Relaxed structures from a DFT study of CHF3 adsorbed on bare NiSi(010), in the setting Pnma, whose b is the shortest axis

They can include metastable forms and reference structures, such as a clean host or a free molecule. Learned potentials proposed many of the starting structures, and made any amorphous part.

A slab (CF3HNi40Si40), relaxed in r2SCAN+rVV10 with the first 32 atoms held:
85
Lattice="10.1792 0 0 0 11.0949 0 0 0 24" pbc="T T F"
Si 4.181 0.468 5
Si 9.271 0.468 5
Si 1.636 2.305 5
Si 6.726 2.305 5
Ni 5.048 3.819 5
Ni 10.138 3.819 5
Ni 2.503 4.502 5
Ni 7.593 4.502 5
Si 4.181 6.016 5
Si 9.271 6.016 5
Si 1.636 7.853 5
Si 6.726 7.853 5
Ni 5.048 9.367 5
Ni 10.138 9.367 5
Ni 2.503 10.049 5
Ni 7.593 10.049 5
Ni 2.586 1.046 6.674
Ni 7.676 1.046 6.674
Ni 0.041 1.728 6.674
Ni 5.131 1.728 6.674
Si 3.453 3.242 6.674
Si 8.543 3.242 6.674
Si 0.908 5.079 6.674
Si 5.998 5.079 6.674
Ni 2.586 6.593 6.674
Ni 7.676 6.593 6.674
Ni 0.041 7.276 6.674
Ni 5.131 7.276 6.674
Si 3.453 8.79 6.674
Si 8.543 8.79 6.674
Si 0.908 10.627 6.674
Si 5.998 10.627 6.674
Si 4.183 5.862 8.208
Si 9.268 5.865 8.208
Si 1.636 8.008 8.206
Si 6.727 8.004 8.208
Si 4.167 0.563 8.421
Si 9.254 0.561 8.417
Si 1.623 2.21 8.419
Si 6.708 2.21 8.419
Ni 5.03 3.731 8.369
Ni 10.12 3.732 8.371
Ni 2.476 4.408 8.363
Ni 7.56 4.41 8.356
Ni 5.018 9.457 8.35
Ni 10.106 9.458 8.353
Ni 2.485 10.139 8.373
Ni 7.573 10.136 8.373
Ni 2.586 6.613 9.653
Ni 7.671 6.608 9.662
Ni 0.04 7.262 9.658
Ni 5.131 7.259 9.658
Si 5.965 5.149 9.938
Si 0.88 5.162 9.92
Si 3.433 8.717 9.926
Si 8.518 8.715 9.927
Ni 2.541 1.097 10.236
Ni 7.628 1.093 10.232
Ni 5.088 1.671 10.24
Ni 10.171 1.673 10.232
Si 3.509 3.325 10.177
Si 8.575 3.319 10.159
Si 0.935 10.548 10.165
Si 6.023 10.543 10.166
Ni 2.466 4.931 11.52
Ni 7.559 4.924 11.532
Ni 5.009 8.933 11.543
Ni 10.099 8.938 11.538
Si 4.131 0.018 11.636
Si 9.22 0.018 11.632
Si 1.579 2.763 11.59
Si 6.684 2.755 11.616
Ni 10.059 4.182 11.608
Si 4.261 6.42 11.608
Si 9.358 6.407 11.611
Si 1.726 7.467 11.607
Si 6.819 7.466 11.615
Ni 2.426 9.693 11.61
Ni 7.515 9.693 11.611
Ni 4.977 4.194 11.653
F 4.696 3.738 14.324
H 2.769 4.297 14.393
F 3.069 2.323 14.584
C 3.459 3.578 14.842
F 3.542 3.734 16.162

A slab (CF3HNi40Si40), relaxed in r2SCAN+rVV10 with the first 32 atoms held:
85
Lattice="10.1792 0 0 0 11.0949 0 0 0 24" pbc="T T F"
Si 4.181 0.468 5
Si 9.271 0.468 5
Si 1.636 2.305 5
Si 6.726 2.305 5
Ni 5.048 3.819 5
Ni 10.138 3.819 5
Ni 2.503 4.502 5
Ni 7.593 4.502 5
Si 4.181 6.016 5
Si 9.271 6.016 5
Si 1.636 7.853 5
Si 6.726 7.853 5
Ni 5.048 9.367 5
Ni 10.138 9.367 5
Ni 2.503 10.049 5
Ni 7.593 10.049 5
Ni 2.586 1.046 6.674
Ni 7.676 1.046 6.674
Ni 0.041 1.728 6.674
Ni 5.131 1.728 6.674
Si 3.453 3.242 6.674
Si 8.543 3.242 6.674
Si 0.908 5.079 6.674
Si 5.998 5.079 6.674
Ni 2.586 6.593 6.674
Ni 7.676 6.593 6.674
Ni 0.041 7.276 6.674
Ni 5.131 7.276 6.674
Si 3.453 8.79 6.674
Si 8.543 8.79 6.674
Si 0.908 10.627 6.674
Si 5.998 10.627 6.674
Si 4.182 5.865 8.209
Si 9.27 5.862 8.207
Si 1.638 8.006 8.209
Si 6.723 8.004 8.209
Si 4.163 0.564 8.419
Si 9.257 0.564 8.419
Si 1.622 2.212 8.42
Si 6.71 2.214 8.417
Ni 5.029 3.734 8.373
Ni 10.119 3.731 8.373
Ni 2.473 4.413 8.35
Ni 7.562 4.412 8.352
Ni 5.015 9.458 8.356
Ni 10.111 9.46 8.363
Ni 2.485 10.137 8.369
Ni 7.576 10.137 8.371
Ni 2.586 6.61 9.659
Ni 7.674 6.607 9.659
Ni 0.042 7.256 9.655
Ni 5.126 7.261 9.663
Si 0.888 5.152 9.926
Si 5.974 5.154 9.928
Si 3.42 8.719 9.938
Si 8.515 8.709 9.921
Ni 2.543 1.103 10.24
Ni 7.627 1.101 10.232
Ni 5.084 1.681 10.231
Ni 10.175 1.678 10.236
Si 3.479 3.326 10.165
Si 8.569 3.321 10.165
Si 0.962 10.545 10.177
Si 6.031 10.55 10.158
Ni 2.465 4.935 11.543
Ni 7.554 4.931 11.539
Ni 5.014 8.946 11.532
Ni 10.1 8.94 11.522
Si 4.14 0.021 11.615
Si 9.213 0.013 11.592
Si 1.586 2.756 11.635
Si 6.675 2.755 11.632
Ni 4.97 4.176 11.611
Ni 10.06 4.175 11.61
Si 4.274 6.402 11.615
Si 9.361 6.401 11.608
Si 1.717 7.451 11.609
Si 6.813 7.463 11.611
Ni 7.514 9.688 11.609
Ni 2.433 9.678 11.651
F 2.159 10.151 14.329
H 0.222 9.633 14.415
F 0.562 0.509 14.563
C 0.927 10.346 14.846
F 1.011 10.216 16.169

A slab (CF3HNi40Si40), relaxed in r2SCAN+rVV10 with the first 32 atoms held:
85
Lattice="10.1792 0 0 0 11.0949 0 0 0 24" pbc="T T F"
Si 4.181 0.468 5
Si 9.271 0.468 5
Si 1.636 2.305 5
Si 6.726 2.305 5
Ni 5.048 3.819 5
Ni 10.138 3.819 5
Ni 2.503 4.502 5
Ni 7.593 4.502 5
Si 4.181 6.016 5
Si 9.271 6.016 5
Si 1.636 7.853 5
Si 6.726 7.853 5
Ni 5.048 9.367 5
Ni 10.138 9.367 5
Ni 2.503 10.049 5
Ni 7.593 10.049 5
Ni 2.586 1.046 6.674
Ni 7.676 1.046 6.674
Ni 0.041 1.728 6.674
Ni 5.131 1.728 6.674
Si 3.453 3.242 6.674
Si 8.543 3.242 6.674
Si 0.908 5.079 6.674
Si 5.998 5.079 6.674
Ni 2.586 6.593 6.674
Ni 7.676 6.593 6.674
Ni 0.041 7.276 6.674
Ni 5.131 7.276 6.674
Si 3.453 8.79 6.674
Si 8.543 8.79 6.674
Si 0.908 10.627 6.674
Si 5.998 10.627 6.674
Si 4.179 5.864 8.209
Si 9.271 5.862 8.208
Si 1.638 8.005 8.208
Si 6.725 8.007 8.207
Ni 10.108 9.457 8.35
Si 4.166 0.561 8.419
Si 9.256 0.563 8.421
Si 1.618 2.211 8.419
Si 6.712 2.21 8.421
Ni 5.03 3.731 8.367
Ni 10.119 3.732 8.371
Ni 2.47 4.41 8.358
Ni 7.565 4.41 8.357
Ni 5.018 9.457 8.354
Ni 2.485 10.136 8.373
Ni 7.574 10.138 8.372
Ni 2.581 6.607 9.662
Ni 7.675 6.613 9.654
Ni 0.042 7.259 9.655
Ni 5.13 7.259 9.66
Si 0.875 5.15 9.939
Si 5.971 5.155 9.921
Si 3.43 8.713 9.927
Si 8.522 8.717 9.926
Ni 2.54 1.093 10.229
Ni 7.631 1.098 10.239
Ni 5.087 1.676 10.233
Ni 10.175 1.674 10.239
Si 3.493 3.32 10.161
Si 8.583 3.323 10.172
Si 0.932 10.545 10.164
Si 6.027 10.55 10.166
Ni 2.469 4.923 11.533
Ni 7.552 4.936 11.525
Ni 5.01 8.939 11.537
Ni 10.099 8.933 11.542
Si 4.132 0.019 11.629
Si 9.222 0.018 11.638
Si 1.596 2.755 11.608
Si 6.676 2.756 11.624
Ni 4.975 4.179 11.614
Ni 10.061 4.183 11.645
Si 4.271 6.403 11.612
Si 9.354 6.416 11.601
Si 1.731 7.468 11.615
Si 6.816 7.466 11.608
Ni 2.426 9.695 11.608
Ni 7.517 9.693 11.611
F 9.472 3.436 14.149
H 7.922 4.696 14.343
C 8.798 4.345 14.894
F 9.632 5.35 15.164
F 8.451 3.755 16.037

A slab (CF3HNi40Si40), relaxed in r2SCAN+rVV10 with the first 32 atoms held:
85
Lattice="10.1792 0 0 0 11.0949 0 0 0 24" pbc="T T F"
Si 4.181 0.468 5
Si 9.271 0.468 5
Si 1.636 2.305 5
Si 6.726 2.305 5
Ni 5.048 3.819 5
Ni 10.138 3.819 5
Ni 2.503 4.502 5
Ni 7.593 4.502 5
Si 4.181 6.016 5
Si 9.271 6.016 5
Si 1.636 7.853 5
Si 6.726 7.853 5
Ni 5.048 9.367 5
Ni 10.138 9.367 5
Ni 2.503 10.049 5
Ni 7.593 10.049 5
Ni 2.586 1.046 6.674
Ni 7.676 1.046 6.674
Ni 0.041 1.728 6.674
Ni 5.131 1.728 6.674
Si 3.453 3.242 6.674
Si 8.543 3.242 6.674
Si 0.908 5.079 6.674
Si 5.998 5.079 6.674
Ni 2.586 6.593 6.674
Ni 7.676 6.593 6.674
Ni 0.041 7.276 6.674
Ni 5.131 7.276 6.674
Si 3.453 8.79 6.674
Si 8.543 8.79 6.674
Si 0.908 10.627 6.674
Si 5.998 10.627 6.674
Si 4.182 5.865 8.209
Si 9.27 5.862 8.207
Si 1.638 8.006 8.209
Si 6.723 8.004 8.209
Si 4.163 0.564 8.419
Si 9.257 0.564 8.42
Si 1.622 2.212 8.421
Si 6.71 2.213 8.417
Ni 5.029 3.734 8.373
Ni 10.119 3.731 8.373
Ni 2.473 4.413 8.35
Ni 7.562 4.412 8.352
Ni 5.015 9.459 8.356
Ni 10.111 9.46 8.363
Ni 2.485 10.137 8.369
Ni 7.576 10.137 8.371
Ni 2.586 6.61 9.659
Ni 7.674 6.607 9.659
Ni 0.042 7.256 9.655
Ni 5.126 7.261 9.663
Si 0.888 5.151 9.926
Si 5.973 5.154 9.928
Si 3.42 8.719 9.938
Si 8.514 8.708 9.921
Ni 2.543 1.103 10.24
Ni 7.627 1.101 10.232
Ni 5.084 1.681 10.231
Ni 10.176 1.678 10.236
Si 3.478 3.326 10.165
Si 8.57 3.321 10.165
Si 0.963 10.544 10.177
Si 6.031 10.55 10.158
Ni 2.464 4.934 11.543
Ni 7.554 4.931 11.539
Ni 5.014 8.946 11.532
Ni 10.1 8.939 11.521
Si 4.14 0.02 11.615
Si 9.214 0.013 11.592
Si 1.587 2.755 11.637
Si 6.675 2.755 11.632
Ni 4.97 4.175 11.611
Ni 10.061 4.175 11.61
Si 4.274 6.401 11.615
Si 9.361 6.4 11.608
Si 1.717 7.45 11.609
Si 6.813 7.463 11.611
Ni 7.514 9.688 11.609
Ni 2.432 9.677 11.652
F 2.154 10.149 14.322
H 0.229 9.586 14.405
F 0.526 0.466 14.595
C 0.921 10.306 14.849
F 1.014 10.149 16.168

A slab (CF3HNi40Si40), relaxed in rev-vdW-DF2 with the first 32 atoms held:
85
Lattice="10.2708 0 0 0 11.1947 0 0 0 24.216" pbc="T T F"
Si 4.219 0.472 5.045
Si 9.354 0.472 5.045
Si 1.651 2.326 5.045
Si 6.787 2.326 5.045
Ni 5.093 3.853 5.045
Ni 10.229 3.853 5.045
Ni 2.526 4.543 5.045
Ni 7.661 4.543 5.045
Si 4.219 6.07 5.045
Si 9.354 6.07 5.045
Si 1.651 7.924 5.045
Si 6.787 7.924 5.045
Ni 5.093 9.451 5.045
Ni 10.229 9.451 5.045
Ni 2.526 10.139 5.045
Ni 7.661 10.139 5.045
Ni 2.609 1.055 6.734
Ni 7.745 1.055 6.734
Ni 0.041 1.744 6.734
Ni 5.177 1.744 6.734
Si 3.484 3.271 6.734
Si 8.62 3.271 6.734
Si 0.916 5.125 6.734
Si 6.052 5.125 6.734
Ni 2.609 6.652 6.734
Ni 7.745 6.652 6.734
Ni 0.041 7.341 6.734
Ni 5.177 7.341 6.734
Si 3.484 8.869 6.734
Si 8.62 8.869 6.734
Si 0.916 10.723 6.734
Si 6.052 10.723 6.734
Si 4.197 0.472 8.411
Si 9.334 0.472 8.412
Si 1.63 2.327 8.413
Si 6.766 2.329 8.41
Ni 5.079 3.852 8.413
Ni 10.214 3.851 8.415
Ni 2.51 4.539 8.413
Ni 7.646 4.539 8.413
Si 4.199 6.06 8.404
Si 9.334 6.06 8.403
Si 1.632 7.933 8.404
Si 6.766 7.933 8.403
Ni 5.078 9.455 8.414
Ni 10.214 9.456 8.416
Ni 2.512 10.142 8.414
Ni 7.646 10.143 8.412
Ni 2.597 1.079 10.1
Ni 7.728 1.077 10.095
Ni 0.027 1.722 10.101
Ni 5.163 1.723 10.093
Si 3.497 3.274 10.109
Si 8.628 3.271 10.111
Si 0.925 5.132 10.101
Si 6.059 5.129 10.102
Ni 2.597 6.673 10.077
Ni 7.731 6.671 10.076
Ni 0.028 7.321 10.074
Ni 5.164 7.32 10.076
Si 3.492 8.862 10.102
Si 8.623 8.861 10.099
Si 0.932 10.724 10.109
Si 6.063 10.721 10.108
Ni 10.194 9.44 11.643
Si 4.228 0.383 11.735
Si 9.352 0.376 11.725
Si 1.657 2.424 11.732
Si 6.79 2.415 11.739
Ni 5.056 3.87 11.657
Ni 10.191 3.872 11.654
Ni 2.491 4.555 11.652
Ni 7.625 4.551 11.653
Si 4.23 6.01 11.739
Si 9.362 6.01 11.736
Si 1.659 7.983 11.739
Si 6.794 7.981 11.739
Ni 5.058 9.442 11.651
Ni 2.49 10.122 11.656
Ni 7.622 10.12 11.656
H 0.352 10.066 14.623
F 2.266 10.641 14.911
F 0.58 0.84 15.014
C 0.957 10.754 15.234
F 0.817 10.488 16.546

A slab (CF3HNi40Si40), relaxed in vdW-DF2 with the first 32 atoms held:
85
Lattice="10.5823 0 0 0 11.5342 0 0 0 24.9504" pbc="T T F"
Si 4.347 0.486 5.198
Si 9.638 0.486 5.198
Si 1.701 2.396 5.198
Si 6.992 2.396 5.198
Ni 5.248 3.97 5.198
Ni 10.54 3.97 5.198
Ni 2.602 4.68 5.198
Ni 7.894 4.68 5.198
Si 4.347 6.254 5.198
Si 9.638 6.254 5.198
Si 1.701 8.164 5.198
Si 6.992 8.164 5.198
Ni 5.248 9.738 5.198
Ni 10.54 9.738 5.198
Ni 2.602 10.447 5.198
Ni 7.894 10.447 5.198
Ni 2.688 1.087 6.938
Ni 7.98 1.087 6.938
Ni 0.043 1.796 6.938
Ni 5.334 1.796 6.938
Si 3.59 3.37 6.938
Si 8.881 3.37 6.938
Si 0.944 5.28 6.938
Si 6.236 5.28 6.938
Ni 2.688 6.854 6.938
Ni 7.98 6.854 6.938
Ni 0.043 7.564 6.938
Ni 5.334 7.564 6.938
Si 3.59 9.138 6.938
Si 8.881 9.138 6.938
Si 0.944 11.048 6.938
Si 6.236 11.048 6.938
Si 4.309 0.467 8.647
Si 9.601 0.468 8.648
Si 1.664 2.416 8.649
Si 6.956 2.418 8.646
Si 4.309 6.232 8.645
Si 9.6 6.231 8.645
Si 1.665 8.186 8.645
Si 6.955 8.186 8.645
Ni 5.25 4 8.663
Ni 10.542 3.999 8.667
Ni 2.605 4.65 8.665
Ni 7.896 4.649 8.664
Ni 5.25 9.768 8.665
Ni 10.542 9.77 8.667
Ni 2.606 10.419 8.664
Ni 7.896 10.419 8.663
Ni 2.655 1.142 10.386
Ni 7.942 1.139 10.381
Ni 0.007 1.744 10.387
Ni 5.3 1.745 10.377
Si 3.616 3.332 10.399
Si 8.9 3.329 10.4
Si 0.964 5.326 10.397
Si 6.256 5.322 10.396
Ni 2.653 6.906 10.376
Ni 7.944 6.905 10.374
Ni 0.007 7.513 10.372
Ni 5.299 7.511 10.375
Si 3.61 9.092 10.397
Si 8.897 9.092 10.394
Si 0.97 11.09 10.399
Si 6.257 11.088 10.398
Ni 5.226 4 11.93
Ni 10.514 4.001 11.925
Ni 2.582 4.664 11.925
Ni 7.87 4.658 11.928
Ni 5.226 9.758 11.925
Ni 10.517 9.756 11.919
Ni 2.582 10.417 11.926
Ni 7.868 10.414 11.929
Si 4.333 0.365 12.064
Si 9.612 0.358 12.054
Si 1.685 2.529 12.058
Si 6.974 2.518 12.07
Si 4.333 6.142 12.07
Si 9.62 6.141 12.067
Si 1.683 8.276 12.07
Si 6.974 8.274 12.07
H 0.43 10.451 15.073
F 0.719 0.91 15.283
F 2.378 10.973 15.264
C 1.064 11.158 15.605
F 0.943 11.005 16.954
